Relaxed structures from a DFT study of NH2 adsorbed on fluorinated monoclinic ZrO2(-111), with 18.0 F per nm²

They can include metastable forms and reference structures, such as a clean host or a free molecule. Learned potentials proposed many of the starting structures, and made any amorphous part.

A slab (F48H2NO48Zr36, net moment 1 μB), relaxed in r2SCAN+rVV10 with the first 48 atoms held:
135
Lattice="11.9703 0 0 -4.9808 11.1149 0 0 0 28" pbc="T T F"
F 9.416 1.998 5.005
F 3.769 5.708 5.004
F -1.879 9.416 5
F 6.556 1.361 5.582
F 0.907 5.067 5.582
F 7.224 8.771 5.582
F 2.499 2.95 5.812
F 8.819 6.657 5.812
F 3.168 10.36 5.813
F -0.054 2.424 5.918
F 6.268 6.127 5.92
F 0.618 9.832 5.919
F 1.662 0.015 6.116
F 7.983 3.722 6.116
F 2.332 7.427 6.116
F 10.669 0.321 6.457
F 5.018 4.027 6.457
F -0.633 7.733 6.457
Zr 9.733 2.516 6.792
Zr 4.082 6.221 6.792
Zr -1.568 9.925 6.79
O 4.276 0.652 6.855
O -1.375 4.358 6.854
O 4.945 8.062 6.856
Zr 6.382 0.217 7.083
Zr 0.731 3.923 7.081
Zr 7.05 7.628 7.082
Zr 3.832 2.529 7.253
Zr -1.818 6.235 7.253
Zr 4.502 9.94 7.253
F 8.421 0.907 7.529
F 2.77 4.612 7.528
F -2.88 8.319 7.529
Zr 0.495 0.382 7.725
Zr 6.815 4.087 7.724
Zr 1.165 7.793 7.724
F 1.828 2.098 7.913
F 8.149 5.802 7.914
F 2.499 9.507 7.915
O 5.924 2.207 7.965
O 0.273 5.912 7.965
O 6.593 9.617 7.966
O -0.662 2.122 8.224
O 5.658 5.827 8.225
O 0.008 9.533 8.225
O 8.57 3.279 8.473
O 2.92 6.984 8.473
O -2.73 10.69 8.473
O 3.856 2.96 9.196
O -1.8 6.677 9.194
O 4.521 10.378 9.213
O 6.668 0.244 9.536
O 1.005 3.943 9.502
O 7.319 7.662 9.523
O 0.223 0.29 9.844
O 6.546 3.989 9.84
O 0.894 7.702 9.838
Zr 5.562 2.017 10.13
Zr -0.094 5.725 10.12
Zr 6.21 9.443 10.163
O 4.251 0.464 10.308
Zr -0.281 2.365 10.329
O -1.403 4.169 10.29
Zr 6.038 6.071 10.33
O 4.917 7.869 10.323
Zr 0.392 9.779 10.337
Zr 8.611 3.546 10.534
Zr 2.953 7.235 10.538
Zr -2.692 10.95 10.542
O 9.726 1.741 10.57
O 4.072 5.436 10.555
O -1.574 9.149 10.566
Zr 2.773 3.881 10.739
Zr -2.879 7.592 10.743
Zr 8.449 0.17 10.794
O 1.785 1.908 11.027
O 8.093 5.619 11.027
O 2.46 9.307 11.04
O 7.332 1.958 11.396
O 1.661 5.655 11.353
O -3.972 9.376 11.378
O 4.48 2.934 11.676
O -1.176 6.629 11.673
O 5.13 10.328 11.743
O -0.231 2.67 12.389
O 6.061 6.323 12.404
O 0.431 10.057 12.399
O 8.987 3.816 12.641
O 2.651 0.085 12.67
O 3.297 7.414 12.652
O 2.409 3.709 12.894
O -3.24 7.394 12.892
F 0.165 0.134 12.971
F 6.498 3.814 12.97
F 0.835 7.518 12.96
O 3.062 11.095 12.962
Zr 1.514 1.836 13.13
Zr 7.83 5.535 13.143
Zr 2.182 9.217 13.125
F 5.548 1.306 13.366
F -0.087 5.005 13.359
F 6.277 8.675 13.381
Zr 4.486 3.375 13.629
Zr -1.158 7.07 13.619
Zr 7.607 1.996 13.731
Zr 1.963 5.703 13.772
Zr -3.658 9.393 13.784
Zr 5.199 10.793 13.761
O 9.71 1.589 13.899
O 4.057 5.254 14.038
O -1.546 8.96 13.956
Zr -1.408 3.419 14.065
Zr 4.918 7.089 14.084
Zr -0.723 10.812 14.112
F 4.009 9.161 14.299
F 3.287 1.883 14.429
F -2.339 5.566 14.433
F 0.331 2.163 14.743
F 6.674 5.916 14.762
F 1.05 9.614 14.758
F 8.377 3.47 14.941
F 2.733 7.172 14.985
F -2.793 10.826 15.01
F 5.781 3.008 15.088
F 0.172 6.668 15.071
F 6.723 10.3 15.056
F 7.373 0.94 15.308
F 1.768 4.542 15.271
F 8.239 8.196 15.273
F 4.62 0.226 15.891
F -1.154 3.786 15.907
F 5.237 7.656 15.877
N 4.507 10.98 16.032
H 9.482 0.707 16.608
H 4.245 10.179 16.61

A slab (F48H2NO48Zr36, net moment 1 μB), relaxed in r2SCAN+rVV10 with the first 48 atoms held:
135
Lattice="11.9703 0 0 -4.9808 11.1149 0 0 0 28" pbc="T T F"
F 9.416 1.998 5.005
F 3.769 5.708 5.004
F -1.879 9.416 5
F 6.556 1.361 5.582
F 0.907 5.067 5.582
F 7.224 8.771 5.582
F 2.499 2.95 5.812
F 8.819 6.657 5.812
F 3.168 10.36 5.813
F -0.054 2.424 5.918
F 6.268 6.127 5.92
F 0.618 9.832 5.919
F 1.662 0.015 6.116
F 7.983 3.722 6.116
F 2.332 7.427 6.116
F 10.669 0.321 6.457
F 5.018 4.027 6.457
F -0.633 7.733 6.457
Zr 9.733 2.516 6.792
Zr 4.082 6.221 6.792
Zr -1.568 9.925 6.79
O 4.276 0.652 6.855
O -1.375 4.358 6.854
O 4.945 8.062 6.856
Zr 6.382 0.217 7.083
Zr 0.731 3.923 7.081
Zr 7.05 7.628 7.082
Zr 3.832 2.529 7.253
Zr -1.818 6.235 7.253
Zr 4.502 9.94 7.253
F 8.421 0.907 7.529
F 2.77 4.612 7.528
F -2.88 8.319 7.529
Zr 0.495 0.382 7.725
Zr 6.815 4.087 7.724
Zr 1.165 7.793 7.724
F 1.828 2.098 7.913
F 8.149 5.802 7.914
F 2.499 9.507 7.915
O 5.924 2.207 7.965
O 0.273 5.912 7.965
O 6.593 9.617 7.966
O -0.662 2.122 8.224
O 5.658 5.827 8.225
O 0.008 9.533 8.225
O 8.57 3.279 8.473
O 2.92 6.984 8.473
O -2.73 10.69 8.473
O 3.851 2.968 9.213
O -1.795 6.666 9.196
O 4.52 10.381 9.194
O 6.65 0.252 9.523
O 1.018 3.949 9.536
O 7.325 7.648 9.502
O 0.225 0.292 9.838
O 6.543 3.995 9.844
O 0.896 7.694 9.84
Zr -0.089 5.722 10.129
Zr 6.226 9.429 10.12
Zr 5.54 2.034 10.162
O 4.248 0.459 10.323
Zr -0.278 2.369 10.337
O -1.399 4.169 10.307
Zr 6.039 6.069 10.329
O 4.917 7.874 10.29
Zr 0.387 9.777 10.331
Zr 8.608 3.539 10.543
Zr 2.961 7.251 10.535
Zr -2.697 10.94 10.538
O 9.726 1.74 10.566
O 4.076 5.446 10.57
O -1.578 9.141 10.554
Zr 8.422 0.182 10.743
Zr -2.877 7.586 10.74
Zr 2.798 3.874 10.793
O 1.79 1.897 11.04
O 8.105 5.613 11.028
O 2.442 9.324 11.027
O 7.328 1.966 11.378
O 1.682 5.662 11.395
O -3.99 9.36 11.354
O 4.46 2.918 11.743
O -1.171 6.639 11.676
O 5.144 10.334 11.673
O -0.238 2.646 12.398
O 6.089 6.375 12.389
O 0.411 10.028 12.404
O 3.336 7.521 12.64
O 2.628 0.004 12.652
O 8.972 3.79 12.67
O -3.241 7.413 12.894
O 3.08 11.099 12.892
F 0.166 0.108 12.96
O 2.393 3.685 12.961
F 6.485 3.839 12.971
F 0.847 7.518 12.97
Zr 1.512 1.807 13.125
Zr 7.834 5.541 13.131
Zr 2.18 9.24 13.143
F 5.607 1.264 13.381
F -0.102 5.011 13.366
F 6.233 8.71 13.359
Zr -1.165 7.08 13.629
Zr 5.162 10.774 13.62
Zr 1.957 5.7 13.73
Zr 7.642 1.983 13.784
Zr 4.53 3.383 13.761
Zr -3.687 9.408 13.772
O 4.06 5.294 13.898
O 9.754 1.55 13.956
O -1.594 8.959 14.039
Zr -1.392 3.402 14.111
Zr 4.912 7.124 14.065
Zr -0.733 10.794 14.084
F 3.34 1.752 14.299
F -2.363 5.588 14.429
F 3.981 9.271 14.433
F 6.65 5.867 14.743
F 0.381 2.204 14.758
F 1.024 9.621 14.762
F 2.727 7.175 14.941
F 8.507 3.417 15.01
F -2.918 10.877 14.985
F 6.054 2.89 15.056
F 0.131 6.712 15.088
F 6.492 10.372 15.071
F 7.569 0.786 15.274
F 1.723 4.645 15.309
F 8.087 8.247 15.27
F 4.567 0.245 15.877
F -1.031 3.93 15.891
F 5.165 7.49 15.907
N 3.836 3.573 16.03
H 3.56 2.777 16.608
H 3.845 4.414 16.608

A slab (F48H2NO48Zr36, net moment 1 μB), relaxed in r2SCAN+rVV10 with the first 48 atoms held:
135
Lattice="11.9703 0 0 -4.9808 11.1149 0 0 0 28" pbc="T T F"
F 9.416 1.998 5.005
F 3.769 5.708 5.004
F -1.879 9.416 5
F 6.556 1.361 5.582
F 0.907 5.067 5.582
F 7.224 8.771 5.582
F 2.499 2.95 5.812
F 8.819 6.657 5.812
F 3.168 10.36 5.813
F -0.054 2.424 5.918
F 6.268 6.127 5.92
F 0.618 9.832 5.919
F 1.662 0.015 6.116
F 7.983 3.722 6.116
F 2.332 7.427 6.116
F 10.669 0.321 6.457
F 5.018 4.027 6.457
F -0.633 7.733 6.457
Zr 9.733 2.516 6.792
Zr 4.082 6.221 6.792
Zr -1.568 9.925 6.79
O 4.276 0.652 6.855
O -1.375 4.358 6.854
O 4.945 8.062 6.856
Zr 6.382 0.217 7.083
Zr 0.731 3.923 7.081
Zr 7.05 7.628 7.082
Zr 3.832 2.529 7.253
Zr -1.818 6.235 7.253
Zr 4.502 9.94 7.253
F 8.421 0.907 7.529
F 2.77 4.612 7.528
F -2.88 8.319 7.529
Zr 0.495 0.382 7.725
Zr 6.815 4.087 7.724
Zr 1.165 7.793 7.724
F 1.828 2.098 7.913
F 8.149 5.802 7.914
F 2.499 9.507 7.915
O 5.924 2.207 7.965
O 0.273 5.912 7.965
O 6.593 9.617 7.966
O -0.662 2.122 8.224
O 5.658 5.827 8.225
O 0.008 9.533 8.225
O 8.57 3.279 8.473
O 2.92 6.984 8.473
O -2.73 10.69 8.473
O 3.853 2.962 9.2
O -1.798 6.675 9.193
O 4.521 10.376 9.211
O 6.668 0.248 9.54
O 1.008 3.946 9.511
O 7.321 7.657 9.522
O 0.222 0.29 9.844
O 6.548 3.99 9.841
O 0.894 7.702 9.839
Zr 5.548 2.026 10.144
Zr -0.089 5.724 10.121
Zr 6.216 9.44 10.16
O 4.247 0.464 10.303
Zr -0.278 2.367 10.331
O -1.404 4.17 10.29
Zr 6.036 6.069 10.327
O 4.921 7.869 10.324
Zr 0.393 9.784 10.341
Zr 8.614 3.546 10.526
O 4.07 5.44 10.546
Zr 2.953 7.238 10.539
Zr -2.692 10.949 10.544
O 9.723 1.739 10.569
O -1.569 9.148 10.575
Zr -2.876 7.589 10.742
Zr 8.45 0.162 10.781
Zr 2.787 3.879 10.757
O 1.785 1.907 11.026
O 8.094 5.614 11.032
O 2.456 9.31 11.041
O 7.328 1.96 11.401
O 1.662 5.658 11.365
O -3.971 9.372 11.373
O 4.494 2.942 11.696
O -1.18 6.623 11.672
O 5.136 10.322 11.735
O -0.236 2.675 12.385
O 6.05 6.289 12.404
O 0.451 10.109 12.402
O 8.962 3.788 12.646
O 3.296 7.429 12.641
O 2.644 0.08 12.67
O 2.397 3.706 12.905
O -3.246 7.388 12.89
F 0.818 7.541 12.947
F 0.167 0.128 12.97
O 3.083 11.091 12.959
Zr 1.505 1.834 13.123
F 6.488 3.782 13.127
Zr 7.817 5.529 13.143
Zr 2.178 9.218 13.133
F -0.1 5.007 13.356
F 6.284 8.662 13.372
F 5.557 1.372 13.466
Zr -1.171 7.072 13.616
Zr 7.679 1.986 13.661
Zr 4.445 3.386 13.699
Zr 1.947 5.722 13.765
Zr -3.646 9.39 13.778
Zr 5.213 10.78 13.752
O 9.751 1.579 13.886
O -1.532 8.969 13.927
O 4.022 5.291 14.028
Zr -1.401 3.425 14.086
Zr 4.911 7.096 14.083
Zr -0.72 10.83 14.123
F 4.015 9.16 14.291
F 3.245 1.855 14.434
F -2.348 5.556 14.425
F 0.328 2.172 14.744
F 6.681 5.96 14.765
F 1.053 9.635 14.763
F 8.403 3.438 14.953
F 2.686 7.225 14.958
F -2.792 10.805 15.018
F 0.159 6.674 15.064
F 6.725 10.281 15.054
F 7.342 1.035 15.289
F 5.479 3.161 15.312
F 1.762 4.562 15.268
F 8.273 8.193 15.271
F 4.595 0.2 15.916
F -1.129 3.816 15.916
F 5.199 7.652 15.886
N 4.495 10.964 16.023
H 9.305 0.689 16.577
H 4.398 10.14 16.62

A slab (F48H2NO48Zr36, net moment 1 μB), relaxed in r2SCAN+rVV10 with the first 48 atoms held:
135
Lattice="11.9703 0 0 -4.9808 11.1149 0 0 0 28" pbc="T T F"
F 9.416 1.998 5.005
F 3.769 5.708 5.004
F -1.879 9.416 5
F 6.556 1.361 5.582
F 0.907 5.067 5.582
F 7.224 8.771 5.582
F 2.499 2.95 5.812
F 8.819 6.657 5.812
F 3.168 10.36 5.813
F -0.054 2.424 5.918
F 6.268 6.127 5.92
F 0.618 9.832 5.919
F 1.662 0.015 6.116
F 7.983 3.722 6.116
F 2.332 7.427 6.116
F 10.669 0.321 6.457
F 5.018 4.027 6.457
F -0.633 7.733 6.457
Zr 9.733 2.516 6.792
Zr 4.082 6.221 6.792
Zr -1.568 9.925 6.79
O 4.276 0.652 6.855
O -1.375 4.358 6.854
O 4.945 8.062 6.856
Zr 6.382 0.217 7.083
Zr 0.731 3.923 7.081
Zr 7.05 7.628 7.082
Zr 3.832 2.529 7.253
Zr -1.818 6.235 7.253
Zr 4.502 9.94 7.253
F 8.421 0.907 7.529
F 2.77 4.612 7.528
F -2.88 8.319 7.529
Zr 0.495 0.382 7.725
Zr 6.815 4.087 7.724
Zr 1.165 7.793 7.724
F 1.828 2.098 7.913
F 8.149 5.802 7.914
F 2.499 9.507 7.915
O 5.924 2.207 7.965
O 0.273 5.912 7.965
O 6.593 9.617 7.966
O -0.662 2.122 8.224
O 5.658 5.827 8.225
O 0.008 9.533 8.225
O 8.57 3.279 8.473
O 2.92 6.984 8.473
O -2.73 10.69 8.473
O 3.855 2.974 9.189
O -1.804 6.673 9.22
O 4.526 10.364 9.206
O 6.662 0.24 9.513
O 0.995 3.958 9.525
O 7.346 7.659 9.562
O 0.231 0.281 9.841
O 6.548 4 9.842
O 0.89 7.704 9.845
Zr 5.562 2.021 10.123
Zr -0.119 5.747 10.189
Zr 6.216 9.433 10.151
O 4.244 0.468 10.287
Zr -0.286 2.367 10.315
O -1.403 4.16 10.327
Zr 6.053 6.082 10.348
O 4.918 7.874 10.305
Zr 0.395 9.777 10.329
O 9.716 1.728 10.532
Zr 8.602 3.529 10.541
Zr 2.957 7.241 10.538
Zr -2.678 10.959 10.51
O 4.088 5.446 10.574
O -1.578 9.154 10.565
Zr 2.775 3.894 10.731
Zr 8.445 0.169 10.765
Zr -2.822 7.551 10.815
O 1.777 1.914 11.012
O 2.464 9.31 11.022
O 8.108 5.599 11.071
O 7.307 1.945 11.369
O 1.683 5.677 11.371
O -3.965 9.375 11.423
O 4.459 2.912 11.666
O 5.192 10.349 11.721
O -1.203 6.605 11.761
O -0.286 2.552 12.391
O 6.106 6.423 12.41
O 0.467 10.125 12.37
O 2.596 0.077 12.65
O 8.934 3.681 12.632
O 3.318 7.491 12.665
O 2.398 3.692 12.873
F 6.443 3.848 12.937
O 3.082 11.112 12.906
O -3.276 7.384 13.037
F 0.843 7.536 13.006
Zr 1.49 1.843 13.111
Zr 2.172 9.245 13.114
Zr 7.838 5.483 13.163
F 0.176 0.074 13.265
F 5.539 1.316 13.345
F -0.006 4.936 13.396
Zr 4.46 3.361 13.616
F 6.288 8.801 13.556
Zr -3.534 9.413 13.563
Zr 7.589 2.028 13.745
O -1.515 9.017 13.696
Zr 5.107 10.803 13.739
Zr 2.013 5.681 13.798
O 4.138 5.268 13.893
Zr -1.088 7.075 13.893
O 9.656 1.593 14.055
Zr -1.403 3.384 14.082
Zr 4.927 7.125 14.075
Zr -0.707 10.84 14.096
F -2.276 5.396 14.251
F 3.281 1.832 14.404
F 3.91 9.249 14.42
F 0.974 9.553 14.735
F 0.396 2.288 14.753
F 6.715 5.981 14.777
F 8.238 3.586 14.91
F 2.912 7.079 15.032
F -2.781 10.759 14.987
F 5.768 2.974 15.068
F 0.481 6.526 15.099
F 7.395 0.864 15.246
F 2.05 4.447 15.266
F 5.998 10.59 15.443
F -1.914 7.385 15.63
N 7.912 8.674 15.661
F 4.604 0.172 15.899
F -1.197 3.812 15.911
F 5.316 7.663 15.887
H 7.082 8.176 16.003
H -3.454 8.94 16.437
